Relaxed structures: I41/amd ZrSiO4(110) on R-3m RbHoSe2(10-14)

4 cells of ZrSiO4(110) on 3 of RbHoSe2(10-14), with [1-10] along [20-2-1]; the film is strained by +4.6% and −0.9% in the plane and −1.5% along its normal. The learned potential PET-MAD placed the film on the substrate, for up to three pairs of terminations. DFT then relaxed up to 6 Å on each side of the interface, with the rest of the substrate held and the rest of the film rigid, and the same atoms of each slab alone.

The interface (18 Ho, 128 O, 18 Rb, 36 Se, 32 Si and 32 Zr atoms), relaxed in r2SCAN+rVV10:
264
Lattice="0 9.2543 0 -12.5285 0 0 0 0 50.4" pbc="T T F"
Se -12.527 2.468 7.123
Se -8.351 2.468 7.123
Se -4.175 2.468 7.123
Rb -10.435 8.978 7.112
Rb -6.259 8.978 7.112
Rb -2.083 8.978 7.112
Ho -10.442 4.283 7.609
Ho -6.266 4.283 7.609
Ho -2.09 4.283 7.609
Se -8.353 6.285 7.572
Se -4.177 6.285 7.572
Se 0 6.285 7.572
Rb -8.352 1.654 10.438
Rb -4.176 1.654 10.438
Rb 0.001 1.654 10.438
Se -10.441 4.351 10.369
Se -6.265 4.351 10.369
Se -2.089 4.351 10.369
Ho -8.354 6.362 10.455
Ho -4.178 6.362 10.455
Ho -0.002 6.362 10.455
Se -10.442 8.289 10.664
Se -6.266 8.289 10.664
Se -2.089 8.289 10.664
Se -8.352 6.275 13.366
Se -4.176 6.275 13.366
Se 0 6.275 13.366
Rb -10.441 3.6 13.586
Rb -6.264 3.6 13.586
Rb -2.088 3.6 13.586
Ho -10.441 8.228 13.586
Ho -6.264 8.228 13.586
Ho -2.088 8.228 13.586
Se -8.352 0.926 13.806
Se -4.176 0.926 13.806
Se 0 0.926 13.806
Se -10.441 8.159 16.453
Se -6.264 8.159 16.453
Se -2.088 8.159 16.453
Ho -8.352 0.858 16.673
Ho -4.176 0.858 16.673
Ho 0 0.858 16.673
Rb -8.352 5.485 16.673
Rb -4.176 5.485 16.673
Rb 0 5.485 16.673
Se -10.441 2.811 16.893
Se -6.264 2.811 16.893
Se -2.088 2.811 16.893
Se -8.393 0.774 19.497
Se -4.157 0.801 19.5
Se 0.001 0.8 19.566
Ho -6.292 2.699 19.729
Rb -2.119 7.312 19.692
Ho -2.079 2.747 19.797
Ho -10.438 2.792 19.817
Rb -10.481 7.359 19.765
Rb -6.219 7.389 19.776
Se -4.219 4.617 19.91
Se -8.338 4.761 19.973
Se -0.009 4.683 20.166
Se -6.356 2.553 22.542
Se -10.329 2.77 22.63
Ho -4.31 4.587 22.721
Rb -8.548 9.191 22.706
Rb -4.105 9.2 22.669
Se -2.174 2.617 22.83
Ho -8.166 4.643 22.811
Se -2.265 6.405 22.828
Rb -0.04 9.239 22.796
Se -6.207 6.651 23.107
Ho -0.153 4.519 23.16
Se -10.384 6.248 23.977
O -4.893 3.952 25.036
O -7.714 4.639 25.16
O -1.788 8.598 25.249
O -10.805 0.338 25.257
O -4.481 0.416 25.308
O -11.629 3.628 25.281
O -1.322 5.033 25.292
O -8.142 8.502 25.293
Si -6.268 4.313 25.961
Zr -9.75 4.548 25.988
Si -9.48 9.039 26.099
Si -3.163 9.046 26.082
Zr -3.202 4.417 26.224
Si -0.177 4.364 26.229
Zr -6.281 8.975 26.21
Zr -0.023 9.038 26.31
O -5.295 5.341 26.894
O -4.167 8.001 26.937
O -8.52 0.755 27.048
O -6.937 3.254 26.999
O -2.232 0.705 27.107
O -1.254 3.488 27.095
O -11.617 5.293 27.058
O -10.498 8.099 27.053
O -9.95 3.026 27.505
O -9.001 5.811 27.499
O -12.146 1.268 27.607
O -3.766 2.956 27.553
O -2.74 5.831 27.622
O -6.788 7.541 27.569
O -0.534 7.57 27.624
O -5.83 1.039 27.695
Zr -7.865 2.112 28.414
Si -11.001 2.154 28.428
Si -7.918 6.661 28.402
Zr -4.785 6.689 28.425
Si -4.795 2.057 28.466
Zr -1.681 2.061 28.51
Zr -11.019 6.71 28.483
Si -1.646 6.711 28.481
O -9.958 1.275 29.315
O -3.66 1.268 29.346
O -12.115 2.989 29.291
O -6.814 5.817 29.264
O -0.555 5.861 29.335
O -8.993 7.518 29.29
O -2.737 7.573 29.316
O -5.857 2.88 29.381
O -7.461 0.616 29.894
O -1.166 0.621 29.9
O -2.11 3.545 29.897
O -8.373 3.559 29.865
O -4.306 5.244 29.875
O -10.565 5.26 29.898
O -11.498 8.17 29.892
O -5.242 8.162 29.877
Si -9.47 4.395 30.745
Zr -6.337 4.396 30.748
Si -3.206 4.395 30.745
Zr -0.073 4.396 30.748
Zr -9.469 9.024 30.748
Si -6.338 9.022 30.745
Zr -3.205 9.024 30.748
Si -0.073 9.022 30.745
O -11.502 0.622 31.604
O -5.237 0.622 31.604
O -10.572 3.541 31.602
O -4.307 3.541 31.602
O -8.37 5.249 31.604
O -2.105 5.249 31.604
O -7.439 8.168 31.602
O -1.175 8.168 31.602
O -9.005 1.228 32.193
O -2.74 1.228 32.193
O -6.804 2.935 32.191
O -0.54 2.935 32.191
O -12.137 5.855 32.193
O -5.872 5.855 32.193
O -9.936 7.563 32.191
O -3.672 7.563 32.191
Zr -11.034 2.084 33.048
Zr -4.77 2.084 33.048
Zr -7.902 6.711 33.048
Zr -1.638 6.711 33.048
Si -7.904 2.081 33.051
Si -1.639 2.081 33.051
Si -11.036 6.708 33.051
Si -4.771 6.708 33.051
O -6.8 1.226 33.905
O -0.535 1.226 33.905
O -9.009 2.938 33.903
O -2.744 2.938 33.903
O -9.932 5.853 33.905
O -3.667 5.853 33.905
O -12.141 7.565 33.903
O -5.876 7.565 33.903
O -10.573 0.626 34.494
O -4.309 0.626 34.494
O -11.497 3.539 34.492
O -5.233 3.539 34.492
O -7.441 5.254 34.494
O -1.177 5.254 34.494
O -8.365 8.166 34.492
O -2.101 8.166 34.492
Zr -9.469 4.396 35.349
Si -6.338 4.395 35.346
Zr -3.205 4.396 35.349
Si -0.073 4.395 35.346
Si -9.47 9.022 35.346
Zr -6.337 9.024 35.349
Si -3.206 9.022 35.346
Zr -0.073 9.024 35.349
O -8.37 0.622 36.205
O -2.105 0.622 36.205
O -7.439 3.541 36.203
O -1.175 3.541 36.203
O -11.502 5.249 36.205
O -5.237 5.249 36.205
O -10.572 8.168 36.203
O -4.307 8.168 36.203
O -12.137 1.228 36.794
O -5.872 1.228 36.794
O -9.936 2.935 36.792
O -3.672 2.935 36.792
O -9.005 5.855 36.794
O -2.74 5.855 36.794
O -6.804 7.563 36.792
O -0.54 7.563 36.792
Zr -7.902 2.084 37.648
Zr -1.638 2.084 37.648
Zr -11.034 6.711 37.648
Zr -4.77 6.711 37.648
Si -11.036 2.081 37.651
Si -4.771 2.081 37.651
Si -7.904 6.708 37.651
Si -1.639 6.708 37.651
O -9.929 1.237 38.509
O -3.664 1.237 38.509
O -12.141 2.927 38.509
O -5.877 2.927 38.509
O -6.797 5.864 38.509
O -0.532 5.864 38.509
O -9.009 7.554 38.509
O -2.745 7.554 38.509
O -7.437 0.612 39.084
O -1.172 0.612 39.084
O -8.372 3.554 39.082
O -2.108 3.554 39.082
O -10.569 5.239 39.084
O -4.304 5.239 39.084
O -11.504 8.182 39.082
O -5.24 8.182 39.082
Si -9.47 4.397 39.94
Si -3.205 4.397 39.94
Si -6.337 9.024 39.94
Si -0.073 9.024 39.94
Zr -6.338 4.397 39.951
Zr -0.073 4.397 39.951
Zr -9.47 9.024 39.951
Zr -3.205 9.024 39.951
O -11.508 0.666 40.787
O -5.243 0.666 40.787
O -10.562 3.504 40.794
O -4.298 3.504 40.794
O -8.376 5.294 40.787
O -2.111 5.294 40.787
O -7.43 8.132 40.794
O -1.165 8.132 40.794
O -8.882 1.095 41.429
O -2.618 1.095 41.429
O -6.931 3.075 41.426
O -0.667 3.075 41.426
O -12.014 5.722 41.429
O -5.75 5.722 41.429
O -10.063 7.702 41.426
O -3.799 7.702 41.426
Zr -11.027 2.08 42.175
Zr -4.762 2.08 42.175
Zr -7.894 6.707 42.175
Zr -1.63 6.707 42.175
Si -7.9 2.084 42.379
Si -1.636 2.084 42.379
Si -11.032 6.711 42.379
Si -4.768 6.711 42.379
O -6.549 1.53 43.165
O -0.284 1.53 43.165
O -9.25 2.635 43.17
O -2.986 2.635 43.17
O -9.681 6.157 43.165
O -3.417 6.157 43.165
O -12.382 7.262 43.17
O -6.118 7.262 43.17

The strained slab of I41/amd ZrSiO4(110) alone (128 O, 32 Si and 32 Zr atoms), relaxed in r2SCAN+rVV10:
192
Lattice="0 9.2543 0 -12.5285 0 0 0 0 32" pbc="T T F"
O -10.834 0.355 7.046
O -4.57 0.355 7.046
O -11.268 3.862 7.048
O -5.003 3.862 7.048
O -7.701 4.983 7.046
O -1.437 4.982 7.046
O -8.136 8.489 7.048
O -1.872 8.489 7.048
Si -6.353 4.422 7.833
Si -0.089 4.422 7.833
Si -9.486 9.049 7.832
Si -3.221 9.049 7.833
Zr -9.483 4.422 8.022
Zr -3.219 4.422 8.022
Zr -6.352 9.049 8.022
Zr -0.088 9.049 8.022
O -8.51 0.782 8.781
O -2.247 0.783 8.781
O -7.332 3.435 8.78
O -1.067 3.435 8.78
O -11.643 5.41 8.782
O -5.379 5.41 8.782
O -10.464 8.062 8.78
O -4.199 8.062 8.78
O -12.148 1.22 9.411
O -5.883 1.22 9.411
O -9.956 2.999 9.413
O -3.691 2.999 9.413
O -9.015 5.847 9.411
O -2.751 5.847 9.411
O -6.824 7.626 9.413
O -0.559 7.626 9.413
Zr -7.92 2.108 10.249
Zr -1.656 2.108 10.249
Zr -11.052 6.735 10.249
Zr -4.788 6.736 10.249
Si -11.052 2.109 10.262
Si -4.788 2.109 10.262
Si -7.92 6.736 10.263
Si -1.656 6.736 10.263
O -9.961 1.258 11.119
O -3.697 1.259 11.12
O -12.145 2.959 11.118
O -5.88 2.959 11.118
O -6.829 5.886 11.12
O -0.564 5.886 11.12
O -9.012 7.586 11.118
O -2.748 7.586 11.118
O -7.455 0.647 11.688
O -1.191 0.647 11.688
O -8.385 3.57 11.688
O -2.12 3.57 11.688
O -10.587 5.274 11.688
O -4.323 5.274 11.688
O -11.517 8.197 11.688
O -5.253 8.197 11.688
Si -9.486 4.421 12.547
Si -3.222 4.421 12.547
Si -6.354 9.049 12.547
Si -0.09 9.049 12.547
Zr -6.354 4.423 12.55
Zr -0.089 4.423 12.55
Zr -9.486 9.05 12.55
Zr -3.222 9.05 12.55
O -11.518 0.648 13.406
O -5.254 0.648 13.406
O -10.588 3.567 13.404
O -4.324 3.567 13.404
O -8.386 5.275 13.406
O -2.122 5.275 13.406
O -7.456 8.194 13.404
O -1.192 8.194 13.404
O -9.021 1.254 13.995
O -2.757 1.254 13.995
O -6.821 2.962 13.993
O -0.556 2.962 13.993
O -12.153 5.881 13.995
O -5.889 5.881 13.995
O -9.953 7.589 13.993
O -3.689 7.589 13.993
Zr -11.051 2.11 14.85
Zr -4.787 2.11 14.85
Zr -7.919 6.737 14.85
Zr -1.654 6.737 14.85
Si -7.92 2.108 14.853
Si -1.656 2.108 14.853
Si -11.052 6.735 14.853
Si -4.788 6.735 14.853
O -6.816 1.252 15.707
O -0.552 1.252 15.707
O -9.025 2.964 15.705
O -2.761 2.964 15.705
O -9.948 5.879 15.707
O -3.684 5.879 15.707
O -12.157 7.591 15.705
O -5.893 7.591 15.705
O -10.59 0.653 16.296
O -4.325 0.653 16.296
O -11.514 3.565 16.294
O -5.25 3.565 16.294
O -7.458 5.28 16.296
O -1.193 5.28 16.296
O -8.382 8.192 16.294
O -2.117 8.192 16.294
Si -6.354 4.421 17.148
Si -0.09 4.421 17.148
Si -9.486 9.049 17.148
Si -3.222 9.049 17.148
Zr -9.486 4.423 17.151
Zr -3.222 4.423 17.151
Zr -6.354 9.05 17.151
Zr -0.089 9.05 17.151
O -8.386 0.648 18.007
O -2.122 0.648 18.007
O -7.456 3.567 18.005
O -1.192 3.567 18.005
O -11.518 5.275 18.007
O -5.254 5.275 18.007
O -10.588 8.194 18.005
O -4.324 8.194 18.005
O -12.153 1.254 18.596
O -5.889 1.254 18.596
O -9.953 2.962 18.594
O -3.689 2.962 18.594
O -9.021 5.881 18.596
O -2.757 5.881 18.596
O -6.821 7.589 18.594
O -0.556 7.589 18.594
Si -11.052 2.108 19.453
Zr -7.919 2.11 19.451
Si -4.788 2.108 19.453
Zr -1.654 2.11 19.451
Zr -11.051 6.737 19.451
Si -7.92 6.735 19.453
Zr -4.787 6.737 19.451
Si -1.656 6.735 19.453
O -9.945 1.263 20.311
O -3.681 1.263 20.311
O -12.158 2.953 20.311
O -5.894 2.953 20.311
O -6.813 5.89 20.311
O -0.549 5.89 20.311
O -9.026 7.581 20.311
O -2.761 7.581 20.311
O -7.453 0.638 20.886
O -1.189 0.638 20.886
O -8.389 3.581 20.884
O -2.124 3.581 20.884
O -10.585 5.265 20.886
O -4.321 5.265 20.886
O -11.521 8.208 20.884
O -5.256 8.208 20.884
Si -9.486 4.423 21.742
Si -3.222 4.423 21.742
Si -6.354 9.05 21.742
Si -0.089 9.05 21.742
Zr -6.354 4.423 21.753
Zr -0.09 4.423 21.753
Zr -9.486 9.05 21.753
Zr -3.222 9.05 21.753
O -11.524 0.693 22.589
O -5.26 0.693 22.589
O -10.578 3.531 22.596
O -4.314 3.531 22.596
O -8.392 5.32 22.589
O -2.128 5.32 22.589
O -7.446 8.158 22.596
O -1.182 8.158 22.596
O -8.898 1.121 23.231
O -2.634 1.121 23.231
O -6.948 3.101 23.228
O -0.683 3.101 23.228
O -12.03 5.748 23.231
O -5.766 5.748 23.231
O -10.08 7.728 23.228
O -3.816 7.728 23.228
Zr -11.043 2.107 23.977
Zr -4.779 2.107 23.977
Zr -7.911 6.734 23.977
Zr -1.647 6.734 23.977
Si -7.917 2.11 24.181
Si -1.652 2.11 24.181
Si -11.049 6.737 24.181
Si -4.785 6.737 24.181
O -6.565 1.556 24.967
O -0.301 1.556 24.967
O -9.266 2.661 24.972
O -3.002 2.661 24.972
O -9.697 6.183 24.967
O -3.433 6.183 24.967
O -12.399 7.288 24.972
O -6.134 7.288 24.972
